Relaxed point defects in SeS3P2Br2Zn8 (P-4)

Each is one defect in a periodic cell, named by the atoms that it adds and removes. Nearby atoms may have rearranged, and its site needn't be the most stable one. Unless it was free, the lattice is the bulk crystal's, which may come from another functional.

Zn in place of one P atom (Br8P7S12Se4Zn33, charge -2, atomic moments summing to 0.5 μB), relaxed in r2SCAN:
64
Lattice="-11.202 0 0 0 -11.202 0 -5.601 -5.601 11.0655" pbc="T T T"
Se -11.214 -11.213 0.04
Se -5.615 -11.202 0.003
Se -11.186 -5.525 0.001
P -8.419 -2.822 0.003
P -2.802 -2.802 0.029
Zn -4.252 -9.595 1.237
Zn -6.904 -7.237 1.229
Zn -1.303 -7.179 1.179
Zn -9.906 -9.553 1.288
Zn -4.318 -3.98 1.251
Zn -9.95 -3.871 1.329
Zn -6.959 -1.602 1.263
Zn -1.321 -1.664 1.352
Br -2.887 -11.229 2.731
Br -8.33 -11.123 2.691
S -5.556 -8.375 2.741
S -11.212 -8.28 2.729
Br -8.395 -5.571 2.769
Br -2.812 -5.609 2.76
S -5.652 -2.817 2.774
S -11.167 -2.721 2.897
Zn -6.765 -9.705 4.229
Zn -4.404 -12.742 4.294
Zn -9.967 -7.125 4.331
Zn -4.46 -7.051 4.31
Zn -12.372 -4.076 4.326
Zn -6.848 -4.095 4.318
Zn -12.446 -9.398 4.396
Zn -10.028 -12.637 4.959
S -8.279 -8.351 5.416
S -2.925 -2.965 5.449
P -5.595 -11.213 5.505
P -11.203 -5.627 5.548
P -5.662 -5.586 5.541
S -2.94 -8.248 5.56
Zn -11.468 -10.975 5.664
S -8.326 -2.907 5.663
Zn -9.373 -10.267 6.267
Zn -12.66 -12.699 6.543
Zn -4.004 -10.036 6.668
Zn -7.067 -12.447 6.774
Zn -7.096 -6.858 6.756
Zn -12.72 -6.823 6.79
Zn -9.667 -4.466 6.783
Zn -4.139 -4.439 6.762
S -13.995 -11.254 8.226
Br -5.573 -14.022 8.316
S -8.333 -11.203 8.275
Br -5.596 -8.405 8.27
Br -11.27 -8.331 8.333
S -8.393 -5.685 8.304
S -14.031 -5.587 8.299
Br -11.155 -14.129 8.37
Zn -12.874 -9.884 9.724
Zn -12.847 -15.479 9.828
Zn -7.238 -15.535 9.811
Zn -9.543 -12.488 9.769
Zn -15.151 -12.426 9.814
Zn -7.244 -9.879 9.803
Zn -9.631 -6.967 9.817
Zn -15.182 -6.91 9.834
P -8.39 -13.998 11.027
Se -11.217 -11.196 11.015
P -14.037 -13.976 11.06

Se in place of one P atom (Br16P15S24Se9Zn64, charge +1), relaxed in r2SCAN:
128
Lattice="0 11.202 -11.0655 11.202 0 -11.0655 -11.202 0 -11.0655" pbc="T T T"
S -0.005 8.406 -30.392
Br 2.776 11.19 -30.386
Zn 1.336 9.598 -28.95
Zn 1.515 6.789 -26.464
Zn -1.602 9.858 -26.37
Zn 4.117 9.979 -26.445
Br -0.012 8.422 -24.944
S 2.793 11.194 -24.937
Zn 1.632 4.29 -23.395
Zn -1.662 6.885 -23.38
Zn 3.96 6.905 -23.393
Zn -3.972 9.887 -23.386
Zn 1.636 9.908 -23.361
Zn 7.247 9.904 -23.396
Se -0.003 5.604 -22.138
P -2.797 8.402 -22.126
P 2.801 8.4 -22.126
Zn 1.296 1.633 -20.895
Zn -1.315 3.979 -20.872
Zn 4.296 3.967 -20.864
Zn -4.294 7.232 -20.867
Zn 1.301 7.24 -20.862
Zn 6.907 7.238 -20.867
Zn -6.887 9.547 -20.88
Zn -1.31 9.567 -20.852
Zn 4.29 9.577 -20.862
Zn 9.91 9.573 -20.895
Br -2.783 0.013 -19.323
S -5.609 2.799 -19.325
S 0.002 2.795 -19.327
S 5.603 2.797 -19.33
Br -8.406 5.605 -19.336
Br -2.797 5.601 -19.336
Br 2.798 5.602 -19.342
Br 8.402 5.603 -19.341
S -5.597 8.398 -19.324
S -0.001 8.401 -19.325
S 5.595 8.398 -19.331
Zn -1.347 1.604 -17.891
Zn 4.41 1.515 -17.793
Zn -4.399 4.097 -17.814
Zn 1.217 4.113 -17.813
Zn 6.819 4.075 -17.79
Zn -6.808 7.102 -17.81
Zn -1.221 7.127 -17.792
Zn 4.379 7.119 -17.79
Zn 9.982 7.086 -17.812
Zn -4.38 9.681 -17.794
Zn 1.216 9.683 -17.793
Zn 6.784 9.681 -17.795
Se -0.003 0.001 -16.6
S -2.817 2.81 -16.58
S 2.803 2.812 -16.62
P -5.601 5.6 -16.592
P 0 5.605 -16.602
P 5.601 5.598 -16.605
S -8.39 8.394 -16.58
S -2.802 8.404 -16.601
S 2.799 8.4 -16.601
S 8.393 8.389 -16.623
P -5.596 11.199 -16.594
P 0.002 11.199 -16.599
Zn -4.12 1.222 -15.381
Zn 7.126 1.221 -15.403
Zn -7.122 4.38 -15.402
Zn -1.518 4.413 -15.396
Zn 4.099 4.394 -15.385
Zn 9.687 4.375 -15.399
Zn -4.081 6.823 -15.406
Zn 1.514 6.826 -15.402
Zn 7.101 6.807 -15.386
Zn -1.511 9.984 -15.399
Zn 4.075 9.983 -15.4
Zn 1.598 1.342 -15.302
S -2.797 0.004 -13.872
Br -5.602 2.801 -13.857
Br 0.009 2.781 -13.877
Br 5.597 2.796 -13.865
S -8.404 5.595 -13.867
S -2.804 5.605 -13.867
S 2.801 5.606 -13.876
S 8.398 5.594 -13.875
Br -5.602 8.403 -13.857
Br 0.001 8.4 -13.859
Br 5.602 8.407 -13.865
S 2.796 11.201 -13.874
Zn -7.245 1.298 -12.332
Zn -1.636 1.294 -12.299
Zn 3.972 1.314 -12.322
Zn 9.563 1.312 -12.343
Zn -3.96 4.298 -12.324
Zn 1.663 4.319 -12.312
Zn 7.236 4.295 -12.328
Zn -1.63 6.913 -12.333
Zn 3.968 6.908 -12.331
Zn 1.641 9.892 -12.339
Se -5.604 -0.001 -11.071
Se -0.001 0.002 -11.056
Se 5.603 0.003 -11.071
P -8.399 2.8 -11.065
P -2.798 2.801 -11.061
P 2.801 2.801 -11.062
P 8.404 2.8 -11.068
Se -5.602 5.603 -11.07
Se 0.001 5.603 -11.071
Se 5.6 5.603 -11.072
P -2.798 8.404 -11.064
P 2.802 8.403 -11.068
Zn -4.29 1.627 -9.798
Zn 1.312 1.638 -9.789
Zn 6.888 1.659 -9.817
Zn -1.299 3.964 -9.796
Zn 4.294 3.974 -9.8
Zn 1.316 7.227 -9.807
Br -2.804 -0.001 -8.275
Br 2.8 0.003 -8.276
S -0.002 2.796 -8.259
Zn -1.217 1.51 -6.727
Zn 4.373 1.514 -6.73
Zn 1.216 4.072 -6.729
P 5.594 0.001 -5.53
S -2.799 2.8 -5.537
S 2.8 2.8 -5.537
P -0.001 5.593 -5.536
Zn 1.513 1.219 -4.337
S -2.799 0 -2.809
Br -0.002 2.803 -2.795
Se 0 0.003 -0.021

S in place of one P atom (Br16P15S25Se8Zn64, charge +1), relaxed in r2SCAN:
128
Lattice="0 11.202 -11.0655 11.202 0 -11.0655 -11.202 0 -11.0655" pbc="T T T"
S -0.001 8.4 -30.394
Zn 1.202 9.666 -28.845
Zn 1.508 6.817 -26.462
Zn -1.516 9.984 -26.469
Zn 4.08 9.988 -26.459
Br 0.001 8.399 -24.924
Zn 1.574 4.332 -23.44
Zn -1.637 6.912 -23.41
Zn 3.966 6.93 -23.406
Zn -3.96 9.891 -23.407
Zn 1.637 9.902 -23.395
Zn 7.238 9.9 -23.394
P -2.803 2.804 -22.124
Se 0.01 5.592 -22.115
P -2.798 8.401 -22.129
P 2.803 8.405 -22.133
P 8.401 8.403 -22.13
Zn -4.294 7.234 -20.865
Zn 6.91 7.238 -20.855
Zn 1.304 7.263 -20.865
Zn -6.902 9.543 -20.866
Zn -1.305 9.572 -20.863
Zn 4.292 9.576 -20.862
Zn 9.889 9.568 -20.85
Zn 1.271 1.571 -20.817
Zn -1.33 3.972 -20.849
Zn 4.328 4.027 -20.814
Br 2.793 0.042 -19.375
Br 2.809 5.563 -19.376
Br -2.797 0.005 -19.341
S -5.602 2.799 -19.33
S 0.022 2.814 -19.339
S 5.578 2.784 -19.338
Br -8.402 5.607 -19.341
Br -2.795 5.602 -19.337
Br 8.396 5.603 -19.34
S -5.601 8.398 -19.322
S -0.002 8.403 -19.322
S 5.598 8.403 -19.329
Br 2.797 11.2 -19.34
Zn -1.214 1.509 -17.797
Zn 4.376 1.523 -17.764
Zn -4.388 4.076 -17.799
Zn 1.222 4.078 -17.766
Zn 6.814 4.09 -17.8
Zn -6.823 7.108 -17.796
Zn -1.217 7.119 -17.788
Zn 4.398 7.136 -17.778
Zn 9.984 7.12 -17.787
Zn -4.386 9.681 -17.789
Zn 1.219 9.691 -17.794
Zn 6.817 9.682 -17.791
P -5.601 0.004 -16.599
P 0.004 0.001 -16.598
S -2.794 2.804 -16.608
S 2.799 2.802 -16.581
P -5.599 5.596 -16.599
P 0.004 5.603 -16.595
P 5.598 5.598 -16.599
S -8.4 8.396 -16.595
S -2.8 8.403 -16.599
S 2.8 8.41 -16.594
S 8.401 8.404 -16.602
P -5.604 11.198 -16.596
Zn -4.068 1.207 -15.416
Zn 1.506 1.218 -15.383
Zn 7.109 1.224 -15.399
Zn -7.125 4.376 -15.428
Zn -1.507 4.38 -15.394
Zn 4.096 4.385 -15.38
Zn 9.669 4.397 -15.413
Zn -4.084 6.819 -15.404
Zn 1.522 6.818 -15.397
Zn 7.118 6.821 -15.407
Zn -1.515 9.986 -15.4
Zn 4.095 9.989 -15.393
S -2.801 0.001 -13.87
S 2.798 0.001 -13.868
Br -0.004 2.803 -13.858
Br 5.605 2.801 -13.858
S -8.39 5.578 -13.859
S -2.801 5.602 -13.873
S 2.801 5.601 -13.868
S 8.399 5.601 -13.87
Br -5.604 8.396 -13.861
Br 0.004 8.41 -13.86
Br 5.599 8.407 -13.858
Br -11.165 2.811 -13.823
Br -5.64 2.793 -13.825
Zn -7.166 1.272 -12.378
Zn -1.632 1.308 -12.332
Zn 3.964 1.307 -12.328
Zn 9.537 1.302 -12.322
Zn -3.935 4.302 -12.321
Zn 1.64 4.297 -12.325
Zn 7.236 4.296 -12.329
Zn -1.635 6.909 -12.329
Zn 3.966 6.905 -12.332
Zn 1.637 9.877 -12.339
Se -11.19 0.013 -11.086
Se -5.608 0.013 -11.051
Se -0.004 -0.001 -11.072
Se 5.603 0 -11.069
S -8.4 2.8 -11.069
P -2.794 2.8 -11.061
P 2.803 2.802 -11.063
Se -5.618 5.589 -11.085
Se -0.003 5.607 -11.069
Se 5.603 5.606 -11.072
P 2.801 8.401 -11.067
Zn -4.266 1.632 -9.786
Zn 1.307 1.634 -9.802
Zn 6.905 1.632 -9.796
Zn -1.304 3.974 -9.795
Zn 4.295 3.97 -9.8
Zn 1.309 7.233 -9.797
Br -2.807 0.004 -8.271
S -0.002 2.8 -8.266
Zn -1.213 1.522 -6.731
Zn 4.385 1.507 -6.746
Zn 1.212 4.091 -6.748
S 2.798 2.801 -5.557
P -0.001 0.004 -5.532
S -2.807 2.8 -5.543
P 0.002 5.597 -5.533
Zn 1.522 1.227 -4.361
S -2.803 0.001 -2.809
S 2.789 0.024 -2.792

P in place of one S atom (Br16P17S23Se8Zn64, charge -1), relaxed in r2SCAN:
128
Lattice="0 11.202 -11.0655 11.202 0 -11.0655 -11.202 0 -11.0655" pbc="T T T"
S -0.003 8.404 -30.391
Br -2.809 11.196 -30.41
Zn 1.213 9.705 -28.861
P -0.005 11.187 -27.628
Zn 1.523 6.824 -26.473
Zn -1.526 9.981 -26.459
Zn 4.099 10.012 -26.475
Br -0.001 8.391 -24.92
S 2.791 11.175 -24.934
Zn 1.646 4.299 -23.378
Zn -1.633 6.905 -23.391
Zn 3.971 6.909 -23.391
Zn -3.965 9.899 -23.387
Zn 1.652 9.894 -23.394
Zn 7.24 9.897 -23.394
Se -0.004 0.006 -22.131
P 2.802 2.802 -22.109
Se -0.001 5.601 -22.127
P -8.401 8.404 -22.127
P -2.798 8.401 -22.128
P 2.803 8.398 -22.125
Zn -1.309 3.955 -20.86
Zn -4.294 7.231 -20.869
Zn 1.321 7.226 -20.851
Zn 6.909 7.236 -20.866
Zn -6.921 9.578 -20.852
Zn -1.304 9.573 -20.865
Zn 4.304 9.564 -20.868
Zn 9.895 9.57 -20.864
Zn 1.303 1.639 -20.832
Zn 4.298 3.966 -20.831
Br 2.813 5.64 -19.366
Br -8.417 11.166 -19.366
S -5.602 2.798 -19.331
S -0.027 2.804 -19.329
S 5.625 2.795 -19.33
Br -8.401 5.6 -19.343
Br -2.811 5.602 -19.345
Br 8.41 5.614 -19.344
S -5.603 8.393 -19.334
S -0.001 8.404 -19.331
S 5.602 8.397 -19.327
Zn -1.193 1.502 -17.783
Zn -4.381 4.075 -17.79
Zn 6.789 4.097 -17.787
Zn -6.818 7.122 -17.789
Zn -1.221 7.125 -17.79
Zn 4.384 7.093 -17.796
Zn 9.986 7.12 -17.793
Zn -4.384 9.67 -17.797
Zn 1.216 9.676 -17.791
Zn 6.816 9.681 -17.798
Zn 4.347 1.572 -17.74
Zn 1.247 4.022 -17.734
S -2.799 2.797 -16.6
P 2.801 2.801 -16.597
S 8.397 2.806 -16.602
P -5.599 5.598 -16.6
P -0.012 5.602 -16.632
P 5.607 5.616 -16.564
S -8.4 8.405 -16.604
S -2.802 8.402 -16.599
S 2.797 8.397 -16.603
S 8.401 8.404 -16.606
P -5.589 11.198 -16.637
P 5.601 11.199 -16.597
Zn 1.571 1.25 -15.46
Zn 4.033 4.349 -15.459
Zn -4.081 1.219 -15.405
Zn 7.094 1.217 -15.404
Zn -7.112 4.384 -15.394
Zn -1.492 4.383 -15.397
Zn 9.681 4.385 -15.404
Zn -4.083 6.82 -15.401
Zn 1.503 6.792 -15.408
Zn 7.128 6.826 -15.398
Zn -1.518 9.985 -15.401
Zn 4.077 9.979 -15.406
S -2.808 0 -13.864
Br -5.604 2.798 -13.857
S -8.402 5.601 -13.869
S -2.799 5.603 -13.875
S 2.807 5.623 -13.868
S 8.406 5.601 -13.865
Br -5.594 8.394 -13.859
Br -0.01 8.41 -13.858
Br 5.601 8.412 -13.855
S -2.806 11.199 -13.876
S 2.798 11.201 -13.868
Br -0.039 2.813 -13.834
Br 5.64 2.786 -13.833
Zn 3.959 1.304 -12.365
Zn 1.642 4.297 -12.362
Zn -7.246 1.305 -12.314
Zn -1.627 1.322 -12.344
Zn 9.556 1.297 -12.329
Zn -3.954 4.306 -12.324
Zn 7.231 4.281 -12.341
Zn -1.637 6.909 -12.332
Zn 3.95 6.908 -12.332
Zn 1.631 9.896 -12.322
Se -5.601 0.003 -11.062
Se 0 0.001 -11.078
Se 5.596 0.001 -11.078
P -2.796 2.803 -11.067
P 2.803 2.801 -11.084
P 8.401 2.8 -11.068
Se -5.6 5.599 -11.066
Se 0.004 5.605 -11.078
Se 5.6 5.603 -11.079
P -2.799 8.402 -11.065
Zn -4.291 1.648 -9.797
Zn 1.306 1.642 -9.817
Zn 6.908 1.628 -9.806
Zn -1.306 3.977 -9.804
Zn 4.298 3.962 -9.814
Zn 1.298 7.243 -9.803
Br -2.792 0.002 -8.281
Br 2.798 0.004 -8.278
S -0.002 2.798 -8.266
Zn -1.224 1.522 -6.722
Zn 4.386 1.511 -6.732
Zn 1.214 4.083 -6.736
P 0.001 0 -5.535
S 2.801 2.801 -5.537
P 0.003 5.6 -5.533
Zn 1.513 1.218 -4.332
Br 0 2.803 -2.793

P in place of one Se atom (Br16P17S24Se7Zn64, charge -1), relaxed in r2SCAN:
128
Lattice="0 11.202 -11.0655 11.202 0 -11.0655 -11.202 0 -11.0655" pbc="T T T"
S -0.015 8.404 -30.407
Br 2.821 11.188 -30.392
Zn 1.211 9.688 -28.901
Zn 1.523 6.821 -26.473
Zn -1.512 9.986 -26.479
Zn 4.09 9.979 -26.471
Br 0 8.404 -24.927
Zn 1.643 4.279 -23.401
Zn -1.638 6.901 -23.393
Zn 3.964 6.908 -23.399
Zn -3.963 9.903 -23.393
Zn 1.642 9.899 -23.397
Zn 7.28 9.892 -23.381
P 2.787 2.806 -22.098
Se -0.001 5.601 -22.138
P -2.797 8.405 -22.131
P 2.801 8.402 -22.129
P 8.417 8.397 -22.097
Se 5.602 11.198 -22.139
Zn 1.204 1.556 -20.983
Zn 9.997 9.65 -20.982
Zn -1.306 3.926 -20.882
Zn 4.293 3.966 -20.861
Zn -4.293 7.235 -20.865
Zn 1.304 7.232 -20.868
Zn 6.909 7.238 -20.862
Zn -6.926 9.57 -20.862
Zn -1.306 9.568 -20.861
Zn 4.301 9.568 -20.868
Br -2.823 0.016 -19.328
S -5.601 2.8 -19.331
S 0.011 2.797 -19.341
S 5.601 2.796 -19.32
Br -8.399 5.602 -19.341
Br -2.805 5.602 -19.343
Br 2.803 5.615 -19.331
Br 8.4 5.592 -19.331
S -5.602 8.398 -19.33
S 0 8.401 -19.324
S 5.599 8.405 -19.32
Zn -1.215 1.513 -17.834
Zn 4.368 1.486 -17.812
Zn -4.385 4.081 -17.797
Zn 1.198 4.071 -17.813
Zn 6.82 4.073 -17.787
Zn -6.819 7.117 -17.794
Zn -1.222 7.109 -17.791
Zn 4.383 7.125 -17.784
Zn 10.003 7.129 -17.809
Zn -4.387 9.675 -17.794
Zn 1.215 9.683 -17.783
Zn 6.831 9.713 -17.812
P 0.001 0 -16.615
S -2.797 2.798 -16.61
S 2.8 2.799 -16.615
S 8.405 2.8 -16.588
P -11.2 5.606 -16.601
P -5.599 5.6 -16.601
P 0.001 5.593 -16.602
P 5.603 5.599 -16.598
S -8.406 8.406 -16.611
S -2.797 8.404 -16.6
S 2.798 8.403 -16.588
S 8.401 8.405 -16.614
P -5.594 11.199 -16.598
P 0.003 11.2 -16.584
Zn -4.089 1.226 -15.407
Zn 1.515 1.217 -15.415
Zn 7.128 1.2 -15.385
Zn -7.114 4.383 -15.401
Zn -1.522 4.384 -15.404
Zn 4.079 4.382 -15.406
Zn 9.717 4.369 -15.381
Zn -4.083 6.82 -15.405
Zn 1.488 6.832 -15.384
Zn 7.125 6.822 -15.407
Zn -1.51 9.984 -15.363
Zn 4.075 10.002 -15.381
S -2.799 0.001 -13.878
S 2.799 0 -13.877
Br -5.602 2.804 -13.86
Br -0.001 2.8 -13.862
Br 5.589 2.801 -13.87
S -8.399 5.602 -13.874
S -2.804 5.601 -13.872
S 2.797 5.601 -13.878
S 8.405 5.601 -13.878
Br -5.604 8.396 -13.864
Br -0.018 8.378 -13.874
Br 5.61 8.401 -13.868
S 2.798 11.192 -13.857
Zn -7.277 1.308 -12.312
Zn -1.639 1.308 -12.335
Zn 3.967 1.303 -12.328
Zn -3.962 4.298 -12.33
Zn 1.642 4.305 -12.324
Zn 7.245 4.294 -12.328
Zn -1.637 6.924 -12.334
Zn 3.96 6.911 -12.328
Zn 9.645 1.197 -12.216
Zn 1.558 10.007 -12.212
Se -5.601 0.006 -11.072
Se -0.001 0.002 -11.072
P 11.201 0.002 -11.065
P -2.797 2.801 -11.064
P 2.802 2.8 -11.065
P 8.403 2.783 -11.099
Se -5.603 5.602 -11.072
Se 0.003 5.605 -11.069
Se 5.602 5.603 -11.071
P 2.802 8.421 -11.097
Zn -4.299 1.637 -9.803
Zn 1.308 1.637 -9.796
Zn 6.928 1.634 -9.799
Zn -1.302 3.971 -9.801
Zn 4.296 3.97 -9.798
Zn 1.309 7.279 -9.813
Br -2.798 0.003 -8.274
Br 2.799 0.002 -8.274
S -0.001 2.799 -8.257
Zn -1.214 1.514 -6.714
Zn 4.387 1.524 -6.724
Zn 1.221 4.087 -6.725
P 5.596 0 -5.53
S 2.799 2.798 -5.531
Zn 1.515 1.215 -4.299
S -2.799 0.007 -2.795
Br 0.017 2.821 -2.809
